Relaxed structures from a DFT study of these cases:
- the reaction Zr(acnac)2* + Hacnac(g) → Zr(acnac)3* + H* (on O) (acnac = 4-iminopent-2-en-2-olate) at a top Zr atom (originally bonded to 6 O) on bare monoclinic ZrO2(-111)
- a top Zr atom (originally bonded to 6 O) carrying 2 acnac (the surface has 2 H on its O atoms; acnac = 4-iminopent-2-en-2-olate) on bare monoclinic ZrO2(-111)
- a top Zr atom (originally bonded to 6 O) carrying 3 acnac (the surface has 3 H on its O atoms; acnac = 4-iminopent-2-en-2-olate) on bare monoclinic ZrO2(-111)

They can include metastable forms and reference structures, such as a clean host or a free molecule. Learned potentials proposed many of the starting structures, and made any amorphous part.

A slab (C15H27N3O75Zr36), relaxed in r2SCAN+rVV10 with the first 36 atoms held:
156
Lattice="11.9703 0 0 -4.9808 11.1149 0 0 0 27.5" pbc="T T F"
O 8.003 3.232 6
O 2.352 6.937 6
O -3.298 10.642 6
O 10.682 0.442 6.446
O 5.031 4.147 6.446
O -0.619 7.852 6.446
O 4.436 0.532 6.537
O -1.214 4.237 6.537
O 5.106 7.942 6.537
O 8.232 0.659 6.926
Zr 9.528 2.347 6.899
O 2.582 4.364 6.926
Zr 3.877 6.052 6.899
O -3.069 8.069 6.926
Zr -1.773 9.757 6.899
O 1.8 2.027 7.142
O 8.12 5.732 7.142
O 2.47 9.437 7.142
Zr 3.832 2.599 7.155
Zr -1.819 6.304 7.155
Zr 4.501 10.009 7.155
Zr 6.307 0.128 7.431
Zr 0.589 0.353 7.428
Zr 0.657 3.833 7.431
Zr 6.909 4.058 7.428
Zr 6.976 7.538 7.431
Zr 1.258 7.763 7.428
O 5.876 2.143 7.948
O 0.226 5.848 7.948
O 6.546 9.553 7.948
O -0.562 2.257 8.149
O 5.758 5.962 8.149
O 0.108 9.667 8.149
O 8.593 3.098 8.498
O 2.943 6.803 8.498
O -2.708 10.508 8.498
O 3.749 2.955 9.142
O -1.88 6.645 9.139
O 4.435 10.344 9.138
O 6.685 0.196 9.51
O 1.043 3.904 9.511
O 7.363 7.607 9.516
O 0.26 0.305 9.721
O 6.571 4.018 9.738
O 0.915 7.713 9.733
Zr 6.205 9.457 10.031
Zr 5.539 2.08 10.053
Zr -0.102 5.762 10.089
O 4.25 0.485 10.236
Zr -0.269 2.279 10.249
O -1.387 4.158 10.264
Zr 6.044 5.991 10.301
O 4.931 7.866 10.271
Zr 0.392 9.689 10.267
Zr 8.612 3.557 10.53
Zr 2.943 7.261 10.529
Zr -2.686 11.034 10.51
O 9.74 1.704 10.564
O 4.092 5.436 10.577
O -1.578 9.154 10.578
Zr -2.826 7.542 10.748
Zr 8.433 0.152 10.769
Zr 2.767 3.874 10.806
O 8.14 5.566 11.101
O 2.459 9.284 11.093
O 1.735 1.911 11.15
O 7.291 1.971 11.283
O 1.65 5.685 11.314
O -4.002 9.4 11.294
O 4.553 3.025 11.629
O 5.252 10.349 11.627
O -1.078 6.703 11.652
O -0.311 2.623 12.31
O 0.381 10.124 12.288
O 6.135 6.415 12.359
H -1.142 2.959 12.681
O 8.847 3.589 12.688
O 3.285 7.305 12.694
O -2.41 11.079 12.651
O 8.132 0.063 12.869
O 2.433 3.763 12.929
O -3.179 7.452 12.858
Zr 7.911 5.418 13.278
Zr 2.112 9.253 13.287
Zr 1.382 1.858 13.418
Zr -3.59 9.459 13.364
O 5.694 1.496 13.566
Zr 7.729 2.069 13.555
Zr 4.528 3.268 13.601
O 0.904 7.625 13.592
Zr 5.25 10.567 13.594
Zr 2.085 5.796 13.703
Zr -1.112 7.087 13.667
O 0.28 0.106 13.806
O 6.6 3.85 13.844
O 0.085 5.286 13.793
Zr 5.065 7.202 13.848
Zr -0.531 10.993 13.831
O 6.475 8.808 13.868
O 4.178 5.269 14.122
O 9.731 1.347 14.278
O -1.746 9.117 14.284
O 4.001 9.133 14.32
O 3.277 1.74 14.401
O -2.337 5.587 14.403
H 10.508 1.841 14.634
O 1.045 10.147 14.778
O 0.078 2.63 14.876
O 6.681 6.3 14.978
Zr -0.737 4.353 15.381
H 6.395 5.492 15.427
H 6.935 0.492 15.606
O 1.809 4.601 15.574
N 2.783 7.069 15.616
H 2.682 8.08 15.625
N 7.301 1.449 15.713
O 9.335 3.568 16.074
O -0.55 6.51 16.067
H 0.377 8.99 16.388
C 2.587 4.365 16.579
H 8.711 6.111 16.639
C 6.966 1.973 16.85
H 1.671 2.447 16.833
H 3.419 2.424 16.81
C 3.316 6.682 16.754
C 8.422 4.021 16.879
H -1.283 8.908 16.906
C 3.414 5.324 17.127
C 2.554 2.984 17.174
C -0.225 7.097 17.169
C -0.272 8.585 17.173
C 7.311 3.296 17.26
H 3.803 8.711 17.302
H 5.763 0.255 17.366
C 8.612 5.395 17.457
N -0.273 4.176 17.577
C 3.792 7.713 17.741
C 6.149 1.164 17.828
H -0.284 3.217 17.91
H 3.987 5.07 18.009
H 9.529 5.44 18.047
H 6.712 3.722 18.056
H 7.769 5.686 18.083
H 4.799 7.466 18.086
H 0.002 8.996 18.143
H 5.316 1.756 18.214
H 2.599 3.016 18.264
C 0.128 6.417 18.326
C 0.096 5.02 18.51
H 3.138 7.716 18.618
H 6.765 0.887 18.688
H 0.4 7.016 19.184
H 0.415 3.423 19.928
C 0.471 4.51 19.875
H 1.488 4.823 20.121
H -0.19 4.933 20.634

A slab (C15H27N3O75Zr36), relaxed in r2SCAN+rVV10 with the first 36 atoms held:
156
Lattice="11.9703 0 0 -4.9808 11.1149 0 0 0 27.5" pbc="T T F"
O 8.003 3.232 6
O 2.352 6.937 6
O -3.298 10.642 6
O 10.682 0.442 6.446
O 5.031 4.147 6.446
O -0.619 7.852 6.446
O 4.436 0.532 6.537
O -1.214 4.237 6.537
O 5.106 7.942 6.537
O 8.232 0.659 6.926
Zr 9.528 2.347 6.899
O 2.582 4.364 6.926
Zr 3.877 6.052 6.899
O -3.069 8.069 6.926
Zr -1.773 9.757 6.899
O 1.8 2.027 7.142
O 8.12 5.732 7.142
O 2.47 9.437 7.142
Zr 3.832 2.599 7.155
Zr -1.819 6.304 7.155
Zr 4.501 10.009 7.155
Zr 6.307 0.128 7.431
Zr 0.589 0.353 7.428
Zr 0.657 3.833 7.431
Zr 6.909 4.058 7.428
Zr 6.976 7.538 7.431
Zr 1.258 7.763 7.428
O 5.876 2.143 7.948
O 0.226 5.848 7.948
O 6.546 9.553 7.948
O -0.562 2.257 8.149
O 5.758 5.962 8.149
O 0.108 9.667 8.149
O 8.593 3.098 8.498
O 2.943 6.803 8.498
O -2.708 10.508 8.498
O 3.749 2.955 9.142
O -1.88 6.645 9.139
O 4.435 10.344 9.138
O 6.685 0.196 9.51
O 1.042 3.904 9.511
O 7.363 7.607 9.516
O 0.26 0.304 9.721
O 6.571 4.019 9.738
O 0.915 7.713 9.733
Zr 6.206 9.457 10.031
Zr 5.539 2.08 10.053
Zr -0.102 5.763 10.089
O 4.25 0.485 10.236
Zr -0.269 2.279 10.249
O -1.387 4.158 10.264
Zr 6.044 5.991 10.301
O 4.931 7.866 10.27
Zr 0.392 9.689 10.267
Zr 8.612 3.557 10.53
Zr 2.942 7.261 10.529
Zr -2.687 11.034 10.51
O 9.741 1.704 10.564
O 4.091 5.436 10.577
O -1.578 9.154 10.577
Zr -2.826 7.542 10.748
Zr 8.433 0.152 10.768
Zr 2.767 3.874 10.806
O 1.735 1.911 11.15
O 8.14 5.566 11.101
O 2.459 9.284 11.093
O 7.291 1.971 11.283
O 1.65 5.686 11.313
O -4.002 9.4 11.294
O 4.553 3.026 11.628
O 5.252 10.349 11.627
O -1.077 6.703 11.653
O -0.312 2.623 12.31
O 0.38 10.122 12.288
O 6.135 6.415 12.359
H -1.142 2.961 12.68
O 8.848 3.589 12.688
O 3.285 7.305 12.695
O -2.41 11.078 12.651
O 8.132 0.063 12.868
O 2.432 3.763 12.929
O -3.179 7.452 12.858
Zr 7.911 5.418 13.278
Zr 2.112 9.254 13.287
Zr 1.38 1.859 13.42
Zr -3.59 9.458 13.365
O 5.694 1.496 13.563
Zr 7.729 2.069 13.555
Zr 4.528 3.267 13.601
O 0.905 7.625 13.595
Zr 5.251 10.568 13.593
Zr 2.085 5.796 13.704
Zr -1.112 7.087 13.668
O 0.28 0.106 13.806
O 6.6 3.849 13.843
O 0.085 5.286 13.793
Zr 5.064 7.202 13.849
Zr -0.531 10.993 13.829
O 6.475 8.808 13.868
O 4.178 5.268 14.122
O 9.73 1.347 14.279
O -1.745 9.116 14.284
O 4.001 9.133 14.319
O 3.277 1.74 14.401
O -2.336 5.587 14.404
H 10.505 1.842 14.637
O 1.045 10.148 14.778
O 0.079 2.63 14.877
O 6.682 6.299 14.978
Zr -0.735 4.354 15.382
H 6.396 5.492 15.428
H 6.927 0.497 15.606
O 1.807 4.603 15.577
N 2.79 7.068 15.617
H 2.691 8.08 15.627
N 7.297 1.453 15.712
O 9.335 3.569 16.075
O -0.55 6.511 16.067
H 0.364 8.993 16.374
C 2.587 4.364 16.579
H 8.724 6.113 16.641
C 6.955 1.982 16.845
H 3.41 2.418 16.797
H 1.663 2.451 16.841
C 3.323 6.68 16.754
C 8.422 4.024 16.878
H -1.286 8.908 16.929
C 3.417 5.321 17.125
C 2.552 2.982 17.172
C -0.22 7.098 17.167
C -0.268 8.587 17.172
H 5.691 0.302 17.339
C 7.307 3.303 17.257
H 3.848 8.701 17.294
C 8.615 5.397 17.458
N -0.274 4.178 17.579
C 3.799 7.708 17.744
C 6.127 1.179 17.819
H -0.286 3.22 17.913
H 6.707 3.733 18.049
H 3.992 5.064 18.007
H 9.528 5.437 18.055
H 7.769 5.692 18.077
H 4.787 7.439 18.124
H 0.026 8.998 18.136
H 5.332 1.793 18.247
H 2.611 3.012 18.262
C 0.135 6.419 18.323
C 0.101 5.022 18.509
H 3.117 7.739 18.599
H 6.753 0.845 18.652
H 0.412 7.018 19.18
H 0.407 3.427 19.933
C 0.484 4.513 19.872
H 1.512 4.806 20.1
H -0.154 4.955 20.639

A slab (C15H27N3O75Zr36), relaxed in r2SCAN+rVV10 with the first 36 atoms held:
156
Lattice="11.9703 0 0 -4.9808 11.1149 0 0 0 27.5" pbc="T T F"
O 8.003 3.232 6
O 2.352 6.937 6
O -3.298 10.642 6
O 10.682 0.442 6.446
O 5.031 4.147 6.446
O -0.619 7.852 6.446
O 4.436 0.532 6.537
O -1.214 4.237 6.537
O 5.106 7.942 6.537
O 8.232 0.659 6.926
Zr 9.528 2.347 6.899
O 2.582 4.364 6.926
Zr 3.877 6.052 6.899
O -3.069 8.069 6.926
Zr -1.773 9.757 6.899
O 1.8 2.027 7.142
O 8.12 5.732 7.142
O 2.47 9.437 7.142
Zr 3.832 2.599 7.155
Zr -1.819 6.304 7.155
Zr 4.501 10.009 7.155
Zr 6.307 0.128 7.431
Zr 0.589 0.353 7.428
Zr 0.657 3.833 7.431
Zr 6.909 4.058 7.428
Zr 6.976 7.538 7.431
Zr 1.258 7.763 7.428
O 5.876 2.143 7.948
O 0.226 5.848 7.948
O 6.546 9.553 7.948
O -0.562 2.257 8.149
O 5.758 5.962 8.149
O 0.108 9.667 8.149
O 8.593 3.098 8.498
O 2.943 6.803 8.498
O -2.708 10.508 8.498
O 3.756 2.963 9.144
O -1.875 6.664 9.127
O 4.435 10.357 9.141
O 6.692 0.202 9.516
O 1.045 3.904 9.507
O 7.362 7.612 9.511
O 0.266 0.316 9.715
O 6.566 4.01 9.741
O 0.913 7.721 9.741
Zr 6.2 9.466 10.024
Zr 5.546 2.08 10.06
Zr -0.104 5.761 10.077
O 4.25 0.487 10.21
Zr -0.276 2.282 10.248
O -1.393 4.153 10.23
O 4.93 7.872 10.243
Zr 6.042 5.992 10.285
Zr 0.407 9.696 10.294
Zr 8.616 3.549 10.531
Zr 2.939 7.288 10.534
Zr -2.677 11.047 10.501
O 9.741 1.699 10.581
O 4.098 5.44 10.591
O -1.562 9.158 10.626
Zr -2.834 7.55 10.727
Zr 8.421 0.14 10.799
Zr 2.777 3.881 10.791
O 8.136 5.56 11.083
O 2.47 9.296 11.111
O 1.738 1.925 11.152
O 7.29 1.968 11.309
O 1.647 5.682 11.301
O -4 9.426 11.278
O 4.544 3.007 11.646
O -1.139 6.636 11.626
O 5.261 10.346 11.635
O -0.302 2.673 12.306
O 6.162 6.469 12.33
O 0.44 10.232 12.295
O 2.6 0.001 12.645
H -1.146 2.998 12.66
O 8.887 3.589 12.695
O 3.307 7.316 12.661
O -3.179 7.485 12.831
O 8.143 0.071 12.915
O 2.446 3.81 12.932
Zr 7.906 5.42 13.251
O 0.827 7.655 13.28
Zr -3.569 9.493 13.338
Zr 1.4 1.88 13.39
Zr 2.123 9.216 13.39
O 5.699 1.543 13.647
Zr 7.744 2.081 13.574
Zr 4.537 3.32 13.616
Zr 2.069 5.824 13.623
Zr -1.126 7.13 13.608
Zr 5.28 10.594 13.594
O 0.302 0.161 13.778
O 6.599 3.882 13.766
Zr 5.093 7.218 13.82
Zr -0.516 11.031 13.826
O 0.08 5.348 13.855
O 6.542 8.864 13.958
O 4.216 5.361 14.114
O 9.774 1.371 14.291
O -1.744 9.131 14.267
O 4.076 9.123 14.276
O 3.263 1.797 14.413
O -2.368 5.638 14.393
H 10.553 1.856 14.636
O 0.999 10.114 14.818
O 0.161 2.75 14.887
O 6.769 6.347 14.934
O 2.417 7.332 15.245
H 7.29 7.062 15.316
Zr -0.865 4.395 15.357
H 6.955 0.426 15.574
H 1.86 3.676 15.576
N 2.128 4.657 15.639
N 7.331 1.374 15.715
O 9.208 3.559 15.981
O -0.612 6.492 16.106
C 2.907 7.336 16.443
H 0.167 8.956 16.456
C 2.788 4.893 16.742
H 8.805 6.021 16.703
H 2.391 9.382 16.723
H 4.11 9.074 16.769
C 6.989 1.85 16.872
C 8.342 3.951 16.871
H -1.474 8.851 17.039
C 3.198 6.184 17.143
C 3.141 8.677 17.079
C -0.38 7.053 17.242
H 5.772 0.123 17.311
C 7.307 3.164 17.319
C -0.448 8.542 17.262
H 2.571 2.854 17.409
H 4.211 3.512 17.485
N -0.321 4.132 17.513
C 8.532 5.31 17.484
C 3.152 3.746 17.643
C 6.192 0.989 17.822
H -0.255 3.154 17.78
H 7.626 5.648 17.983
H 3.647 6.288 18.122
H 6.731 3.552 18.15
H 9.35 5.293 18.207
H 3.117 8.605 18.166
H -0.146 8.951 18.225
H 5.386 1.564 18.282
C -0.102 6.345 18.403
C -0.06 4.943 18.513
H 6.836 0.638 18.634
H 3.033 4.005 18.697
H 0.111 6.92 19.294
H 0.577 3.333 19.798
C 0.24 4.367 19.87
H 0.997 4.955 20.389
H -0.666 4.388 20.483

A slab (C15H27N3O75Zr36), relaxed in r2SCAN+rVV10 with the first 36 atoms held:
156
Lattice="11.9703 0 0 -4.9808 11.1149 0 0 0 27.5" pbc="T T F"
O 8.003 3.232 6
O 2.352 6.937 6
O -3.298 10.642 6
O 10.682 0.442 6.446
O 5.031 4.147 6.446
O -0.619 7.852 6.446
O 4.436 0.532 6.537
O -1.214 4.237 6.537
O 5.106 7.942 6.537
O 8.232 0.659 6.926
Zr 9.528 2.347 6.899
O 2.582 4.364 6.926
Zr 3.877 6.052 6.899
O -3.069 8.069 6.926
Zr -1.773 9.757 6.899
O 1.8 2.027 7.142
O 8.12 5.732 7.142
O 2.47 9.437 7.142
Zr 3.832 2.599 7.155
Zr -1.819 6.304 7.155
Zr 4.501 10.009 7.155
Zr 6.307 0.128 7.431
Zr 0.589 0.353 7.428
Zr 0.657 3.833 7.431
Zr 6.909 4.058 7.428
Zr 6.976 7.538 7.431
Zr 1.258 7.763 7.428
O 5.876 2.143 7.948
O 0.226 5.848 7.948
O 6.546 9.553 7.948
O -0.562 2.257 8.149
O 5.758 5.962 8.149
O 0.108 9.667 8.149
O 8.593 3.098 8.498
O 2.943 6.803 8.498
O -2.708 10.508 8.498
O 3.753 2.953 9.143
O -1.884 6.637 9.139
O 4.434 10.345 9.137
O 6.684 0.192 9.509
O 1.046 3.902 9.514
O 7.357 7.613 9.517
O 0.265 0.31 9.719
O 6.567 4.02 9.737
O 0.91 7.707 9.731
Zr 6.192 9.469 10.043
Zr 5.551 2.079 10.056
Zr -0.104 5.761 10.088
O 4.256 0.482 10.244
Zr -0.274 2.282 10.253
O -1.379 4.155 10.279
Zr 6.046 5.995 10.298
O 4.928 7.869 10.28
Zr 0.397 9.686 10.268
Zr 8.609 3.559 10.537
Zr 2.939 7.26 10.53
Zr -2.678 11.017 10.491
O 9.744 1.711 10.56
O 4.091 5.438 10.576
O -1.582 9.151 10.566
Zr -2.836 7.541 10.745
Zr 8.433 0.155 10.768
Zr 2.78 3.879 10.801
O 1.76 1.902 11.14
O 8.127 5.573 11.093
O 2.456 9.273 11.081
O 7.304 1.974 11.273
O 1.647 5.681 11.323
O -4.005 9.407 11.295
O 4.565 3.026 11.632
O -1.084 6.707 11.65
O 5.253 10.376 11.638
O -0.292 2.544 12.332
O 0.368 10.091 12.291
O 6.125 6.416 12.361
O -2.413 11.093 12.648
H -1.14 2.761 12.749
O 8.838 3.619 12.685
O 3.269 7.306 12.703
O 8.079 0.033 12.838
O -3.194 7.453 12.845
O 2.425 3.738 12.918
Zr 1.476 1.781 13.321
Zr 7.878 5.416 13.275
Zr 2.118 9.233 13.282
Zr -3.622 9.454 13.369
O 5.716 1.482 13.583
Zr 7.807 2.04 13.594
Zr 4.566 3.264 13.605
Zr -1.124 7.109 13.65
O 0.891 7.6 13.597
Zr 5.204 10.65 13.625
Zr 2.069 5.765 13.698
O 0.295 0.122 13.816
O 0.042 5.263 13.809
Zr 5.057 7.23 13.848
Zr -0.501 10.989 13.838
O 6.608 3.848 13.874
O 6.467 8.818 13.891
O 4.163 5.265 14.106
O 9.698 1.371 14.236
O -1.762 9.112 14.275
O 3.984 9.147 14.332
O 3.293 1.731 14.397
O -2.374 5.633 14.432
H -0.816 1.983 14.768
O 1.045 10.122 14.786
O -0.014 2.564 14.943
O 6.643 6.304 14.985
Zr -0.868 4.417 15.376
H 6.342 5.483 15.402
O 1.775 4.511 15.541
H 6.937 0.484 15.629
N 2.739 7.015 15.614
H 2.644 8.028 15.625
N 7.288 1.445 15.743
O 9.231 3.617 16.069
O -0.587 6.497 16.087
H 0.38 8.953 16.386
C 2.532 4.292 16.563
H 3.303 2.324 16.741
H 8.586 6.142 16.673
C 3.264 6.618 16.752
C 6.918 1.966 16.868
H 1.567 2.412 16.888
C 8.325 4.045 16.897
H -1.268 8.907 16.947
C 3.345 5.259 17.124
C 2.489 2.917 17.168
C -0.244 7.076 17.191
C -0.258 8.563 17.189
C 7.236 3.295 17.286
H 3.732 8.645 17.319
H 5.727 0.235 17.36
C 8.509 5.416 17.485
N -0.367 4.173 17.553
C 3.758 7.639 17.74
C 6.09 1.149 17.83
H -0.395 3.205 17.858
H 3.901 5.006 18.019
H 4.784 7.406 18.035
H 6.629 3.707 18.083
H 9.436 5.463 18.061
H 7.674 5.691 18.128
H 5.241 1.731 18.194
H 0.049 8.971 18.151
H 2.611 2.948 18.252
C 0.093 6.383 18.342
C 0.031 4.984 18.502
H 3.144 7.613 18.644
H 6.689 0.881 18.705
H 0.385 6.967 19.205
H 0.376 3.346 19.864
C 0.401 4.435 19.852
H 1.403 4.769 20.13
H -0.287 4.811 20.613
